Relaxed structures: Pmc21 InGaN2(100) [wurtzite (11-20)] on Pnma SrSnO3(010)

1 cell of InGaN2(100) on 1 of SrSnO3(010), with [010] along [001]; the film is strained by +4.9% and −2.2% in the plane and −0.4% along its normal. The learned potential PET-MAD placed the film on the substrate, for up to three pairs of terminations. DFT then relaxed up to 6 Å on each side of the interface, with the rest of the substrate held and the rest of the film rigid, and the same atoms of each slab alone.

The interface (14 Ga, 14 In, 28 N, 30 O, 10 Sn and 10 Sr atoms), relaxed in r2SCAN+rVV10:
106
Lattice="5.7181 0 0 0 5.7189 0 0 0 56" pbc="T T F"
O 0.296 0.087 7.189
O 2.564 2.946 7.19
Sr 0.093 2.667 7.364
Sr 2.773 5.524 7.365
O 4.036 1.17 8.989
O 4.541 4.031 8.985
Sn 2.87 2.846 9.203
Sn 5.71 5.705 9.202
O 1.186 1.665 9.482
O 1.673 4.523 9.48
O 3.232 2.777 11.232
O 5.347 5.635 11.231
Sr 2.837 0.162 11.26
Sr 0.024 3.024 11.259
O 1.242 1.615 12.971
O 1.617 4.475 12.971
Sn 0 0 13.253
Sn 2.859 2.859 13.253
O 4.101 1.244 13.535
O 4.476 4.103 13.535
O 0.38 0.071 15.273
Sr 5.689 2.712 15.273
O 2.479 2.93 15.273
Sr 2.888 5.571 15.273
O 4.101 1.244 17.012
O 4.476 4.103 17.012
Sn 0 0 17.294
Sn 2.859 2.859 17.294
O 1.242 1.615 17.576
O 1.617 4.475 17.576
Sr 2.83 0.148 19.314
O 3.24 2.789 19.314
Sr 0.029 3.007 19.314
O 5.338 5.648 19.314
O 1.263 1.596 21.028
O 1.596 4.456 21.028
Sn 0.008 0 21.331
Sn 2.851 2.859 21.331
O 4.124 1.27 21.601
O 4.453 4.129 21.601
Sr 5.66 2.682 23.297
Sr 2.917 5.541 23.297
O 0.418 0.103 23.356
O 2.441 2.962 23.356
O 3.988 1.161 25.025
O 4.589 4.021 25.024
Sn 0.049 0.052 25.383
Sn 2.809 2.912 25.383
O 0.934 1.964 25.631
O 1.924 4.824 25.632
In 3.183 0.28 27.117
In 5.394 3.139 27.117
N 3.332 2.486 27.356
N 5.245 5.346 27.357
N 0.63 2.313 28.84
N 2.229 5.173 28.841
Ga 0.485 0.327 28.895
Ga 2.374 3.186 28.895
In 3.278 0.359 30.498
N 3.244 2.569 30.541
In 5.298 3.218 30.498
N 5.332 5.428 30.541
Ga 0.504 0.345 32.174
N 0.6 2.341 32.173
Ga 2.355 3.206 32.174
N 2.259 5.201 32.175
In 3.292 0.359 33.838
N 3.229 2.576 33.837
In 5.284 3.219 33.837
N 5.348 5.434 33.838
Ga 0.504 0.345 35.501
N 0.6 2.341 35.5
Ga 2.355 3.206 35.501
N 2.259 5.201 35.502
In 3.292 0.359 37.165
N 3.229 2.576 37.163
In 5.284 3.219 37.164
N 5.348 5.434 37.165
Ga 0.504 0.345 38.828
N 0.6 2.341 38.827
Ga 2.355 3.206 38.828
N 2.259 5.201 38.828
In 3.292 0.359 40.492
N 3.229 2.576 40.49
In 5.284 3.219 40.49
N 5.348 5.434 40.492
Ga 0.504 0.345 42.155
N 0.6 2.341 42.153
Ga 2.355 3.206 42.154
N 2.259 5.201 42.155
In 3.292 0.359 43.819
N 3.229 2.576 43.817
In 5.284 3.219 43.817
N 5.348 5.434 43.819
Ga 0.524 0.346 45.446
Ga 2.336 3.206 45.445
N 0.581 2.343 45.491
N 2.28 5.203 45.494
N 3.225 2.553 47.112
N 5.353 5.408 47.113
In 3.328 0.334 47.216
In 5.25 3.192 47.215
Ga 0.736 0.435 48.517
Ga 2.124 3.298 48.517
N 0.615 2.257 48.815
N 2.247 5.119 48.819

The strained slab of Pmc21 InGaN2(100) [wurtzite (11-20)] alone (14 Ga, 14 In and 28 N atoms), relaxed in r2SCAN+rVV10:
56
Lattice="5.7181 0 0 0 5.7189 0 0 0 35.84" pbc="T T F"
N 3.235 2.566 7.138
N 5.338 5.426 7.138
In 3.414 0.506 7.223
In 5.159 3.365 7.222
Ga 0.503 0.346 8.729
N 0.602 2.343 8.706
Ga 2.352 3.205 8.729
N 2.253 5.203 8.707
In 3.284 0.372 10.412
N 3.224 2.589 10.425
In 5.289 3.231 10.411
N 5.348 5.448 10.426
Ga 0.502 0.353 12.071
N 0.598 2.35 12.069
Ga 2.353 3.215 12.07
N 2.257 5.21 12.071
In 3.29 0.368 13.735
N 3.227 2.584 13.733
In 5.282 3.228 13.733
N 5.345 5.443 13.735
Ga 0.502 0.353 15.397
N 0.598 2.35 15.396
Ga 2.353 3.215 15.397
N 2.257 5.21 15.398
In 3.29 0.368 17.061
N 3.227 2.584 17.06
In 5.282 3.228 17.06
N 5.345 5.443 17.061
Ga 0.502 0.353 18.724
N 0.598 2.35 18.723
Ga 2.353 3.215 18.724
N 2.257 5.21 18.725
In 3.29 0.368 20.388
N 3.227 2.584 20.386
In 5.282 3.228 20.387
N 5.345 5.443 20.388
N 0.598 2.35 22.05
Ga 0.502 0.353 22.051
Ga 2.353 3.215 22.051
N 2.257 5.21 22.052
In 3.29 0.368 23.715
N 3.227 2.584 23.713
In 5.282 3.228 23.713
N 5.345 5.443 23.715
Ga 0.521 0.354 25.343
Ga 2.334 3.215 25.342
N 0.579 2.352 25.388
N 2.277 5.212 25.39
N 3.222 2.561 27.009
N 5.35 5.417 27.009
In 3.326 0.343 27.112
In 5.248 3.201 27.111
Ga 0.733 0.444 28.413
Ga 2.122 3.307 28.413
N 0.613 2.266 28.711
N 2.245 5.128 28.715

The interface (14 Ga, 14 In, 28 N, 30 O, 10 Sn and 10 Sr atoms), relaxed in r2SCAN+rVV10:
106
Lattice="5.7181 0 0 0 5.7189 0 0 0 56" pbc="T T F"
O 0.296 0.087 7.22
O 2.564 2.946 7.221
Sr 0.093 2.667 7.395
Sr 2.773 5.524 7.395
O 4.036 1.17 9.02
O 4.541 4.031 9.016
Sn 2.87 2.846 9.234
Sn 5.71 5.705 9.232
O 1.186 1.665 9.512
O 1.673 4.523 9.511
Sr 2.837 0.162 11.29
O 3.232 2.777 11.262
Sr 0.024 3.024 11.29
O 5.347 5.635 11.262
O 1.242 1.615 13.002
O 1.617 4.475 13.002
Sn 0 0 13.284
Sn 2.859 2.859 13.284
O 4.101 1.244 13.566
O 4.476 4.103 13.566
O 0.38 0.071 15.304
Sr 5.689 2.712 15.304
O 2.479 2.93 15.304
Sr 2.888 5.571 15.304
O 4.101 1.244 17.042
O 4.476 4.103 17.042
Sn 0 0 17.324
Sn 2.859 2.859 17.324
O 1.242 1.615 17.607
O 1.617 4.475 17.607
Sr 2.83 0.148 19.345
O 3.24 2.789 19.345
Sr 0.029 3.007 19.345
O 5.338 5.648 19.345
O 1.264 1.593 21.043
O 1.594 4.452 21.043
Sn 2.843 2.858 21.361
Sn 0.016 5.718 21.361
O 4.127 1.271 21.633
O 4.45 4.131 21.632
Sr 5.631 2.678 23.334
Sr 2.946 5.537 23.334
O 0.505 0.123 23.387
O 2.354 2.982 23.387
O 4.094 1.307 24.86
O 4.483 4.166 24.86
Sn 2.854 2.837 25.358
Sn 0.004 5.697 25.358
O 0.944 1.918 25.86
O 1.914 4.778 25.86
N 4.986 0.17 27.293
Ga 5.307 2.118 27.315
N 3.591 3.03 27.293
Ga 3.269 4.978 27.315
In 2.462 2.088 28.851
N 0.428 2.761 28.932
In 0.397 4.947 28.852
N 2.43 5.62 28.933
N 5.111 0.125 30.536
N 3.466 2.985 30.535
Ga 5.214 2.117 30.558
Ga 3.363 4.976 30.559
In 2.426 2.108 32.201
N 0.37 2.751 32.2
In 0.434 4.967 32.202
N 2.489 5.611 32.202
N 5.118 0.126 33.866
Ga 5.214 2.12 33.865
N 3.46 2.986 33.864
Ga 3.363 4.982 33.865
In 2.426 2.108 35.528
N 0.37 2.751 35.527
In 0.434 4.967 35.529
N 2.489 5.611 35.529
N 5.118 0.126 37.192
Ga 5.214 2.12 37.192
N 3.46 2.986 37.191
Ga 3.363 4.982 37.192
In 2.426 2.108 38.854
N 0.37 2.751 38.854
In 0.434 4.967 38.856
N 2.489 5.611 38.856
N 5.118 0.126 40.519
Ga 5.214 2.12 40.518
N 3.46 2.986 40.517
Ga 3.363 4.982 40.519
In 2.426 2.108 42.181
N 0.37 2.751 42.181
In 0.434 4.967 42.182
N 2.489 5.611 42.183
N 5.118 0.126 43.846
Ga 5.214 2.12 43.845
N 3.46 2.986 43.844
Ga 3.363 4.982 43.846
In 2.428 2.101 45.494
N 0.364 2.741 45.499
In 0.432 4.961 45.495
N 2.496 5.601 45.5
N 5.121 0.129 47.207
Ga 5.21 2.127 47.193
N 3.459 2.988 47.205
Ga 3.37 4.987 47.192
In 2.284 1.962 48.672
In 0.577 4.823 48.674
N 0.37 2.772 48.787
N 2.492 5.63 48.787

The strained slab of Pmc21 InGaN2(100) [wurtzite (11-20)] alone (14 Ga, 14 In and 28 N atoms), relaxed in r2SCAN+rVV10:
56
Lattice="5.7181 0 0 0 5.7189 0 0 0 35.84" pbc="T T F"
N 5.102 0.195 7.133
N 3.473 3.054 7.133
Ga 4.982 2.016 7.434
Ga 3.592 4.875 7.434
In 2.391 2.123 8.732
In 0.465 4.983 8.732
N 0.369 2.776 8.837
N 2.488 5.636 8.838
N 5.135 0.122 10.454
Ga 5.193 2.119 10.498
N 3.44 2.982 10.453
Ga 3.382 4.979 10.499
In 2.425 2.109 12.127
N 0.369 2.752 12.126
In 0.432 4.968 12.128
N 2.487 5.612 12.128
N 5.117 0.127 13.791
Ga 5.213 2.122 13.791
N 3.458 2.987 13.79
Ga 3.362 4.983 13.791
In 2.425 2.109 15.453
N 0.369 2.752 15.453
In 0.432 4.968 15.455
N 2.487 5.612 15.455
N 5.117 0.127 17.118
Ga 5.213 2.122 17.117
N 3.458 2.987 17.116
Ga 3.362 4.983 17.118
In 2.425 2.109 18.78
N 0.369 2.752 18.78
In 0.432 4.968 18.782
N 2.487 5.612 18.782
N 5.117 0.127 20.445
Ga 5.213 2.122 20.444
N 3.458 2.987 20.443
Ga 3.362 4.983 20.444
In 2.425 2.109 22.107
N 0.369 2.752 22.107
In 0.432 4.968 22.108
N 2.487 5.612 22.108
N 5.117 0.127 23.772
Ga 5.213 2.122 23.771
N 3.458 2.987 23.77
Ga 3.362 4.983 23.771
In 2.427 2.103 25.42
N 0.363 2.743 25.425
In 0.43 4.962 25.421
N 2.495 5.602 25.426
N 5.12 0.13 27.133
Ga 5.209 2.128 27.119
N 3.458 2.989 27.131
Ga 3.369 4.988 27.118
In 2.283 1.963 28.597
In 0.576 4.824 28.6
N 0.369 2.773 28.712
N 2.491 5.631 28.713

The interface (14 Ga, 14 In, 28 N, 30 O, 10 Sn and 10 Sr atoms), relaxed in r2SCAN+rVV10:
106
Lattice="5.7181 0 0 0 5.7189 0 0 0 56" pbc="T T F"
O 1.213 1.623 6.969
O 1.645 4.479 6.983
Sn 2.814 2.834 7.222
Sn 0.049 5.696 7.225
O 4.166 1.301 7.424
O 4.414 4.16 7.424
Sr 5.685 2.729 9.146
Sr 2.895 5.586 9.147
O 0.363 0.06 9.22
O 2.499 2.912 9.218
O 4.093 1.233 10.941
O 4.484 4.094 10.937
Sn 5.715 0 11.232
Sn 2.863 2.859 11.232
O 1.242 1.615 11.508
O 1.617 4.475 11.508
Sr 2.83 0.148 13.246
O 3.24 2.789 13.246
Sr 0.029 3.007 13.246
O 5.338 5.648 13.246
O 1.242 1.615 14.984
O 1.617 4.475 14.984
Sn 0 0 15.266
Sn 2.859 2.859 15.266
O 4.101 1.244 15.548
O 4.476 4.103 15.548
O 0.38 0.071 17.286
Sr 5.689 2.712 17.286
O 2.479 2.93 17.286
Sr 2.888 5.571 17.286
O 4.101 1.244 19.024
O 4.476 4.103 19.024
Sn 0 0 19.307
Sn 2.859 2.859 19.307
O 1.242 1.615 19.589
O 1.617 4.475 19.589
Sr 2.829 0.138 21.313
O 3.23 2.799 21.322
Sr 0.029 2.998 21.313
O 5.346 5.658 21.322
O 1.303 1.56 23.077
O 1.555 4.419 23.077
Sn 5.697 0.006 23.346
Sn 2.879 2.866 23.346
O 4.127 1.279 23.569
O 4.449 4.138 23.569
Sr 0.108 2.756 25.183
Sr 2.751 5.616 25.183
O 0.274 0.107 25.392
O 2.584 2.966 25.392
N 3.294 0.469 27.511
In 3.28 2.599 27.458
N 5.282 3.328 27.511
In 5.296 5.458 27.458
N 0.633 0.705 29.039
N 2.225 3.563 29.04
Ga 0.469 2.7 29.085
Ga 2.389 5.559 29.085
In 3.275 2.67 30.723
In 5.301 5.53 30.722
N 3.241 0.456 30.764
N 5.335 3.316 30.764
N 0.6 0.689 32.395
Ga 0.504 2.685 32.396
N 2.259 3.548 32.397
Ga 2.354 5.543 32.396
N 3.229 0.454 34.058
In 3.292 2.67 34.06
N 5.347 3.314 34.06
In 5.284 5.53 34.059
N 0.6 0.689 35.722
Ga 0.504 2.685 35.723
N 2.259 3.548 35.724
Ga 2.354 5.543 35.723
N 3.229 0.454 37.385
In 3.292 2.67 37.387
N 5.347 3.314 37.387
In 5.284 5.53 37.385
N 0.6 0.689 39.048
Ga 0.504 2.685 39.05
Ga 2.354 5.543 39.05
N 2.259 3.548 39.05
N 3.229 0.454 40.712
In 3.292 2.67 40.714
N 5.347 3.314 40.714
In 5.284 5.53 40.712
N 0.6 0.689 42.375
Ga 0.504 2.685 42.376
N 2.259 3.548 42.377
Ga 2.354 5.543 42.376
N 3.229 0.454 44.039
In 3.292 2.67 44.04
N 5.347 3.314 44.041
In 5.284 5.53 44.039
N 0.581 0.687 45.713
Ga 0.523 2.684 45.668
N 2.279 3.545 45.716
Ga 2.336 5.543 45.667
N 3.224 0.477 47.334
N 5.352 3.34 47.335
In 3.328 2.695 47.438
In 5.25 5.556 47.437
Ga 0.735 2.595 48.739
Ga 2.124 5.451 48.739
N 0.614 0.773 49.037
N 2.247 3.629 49.04
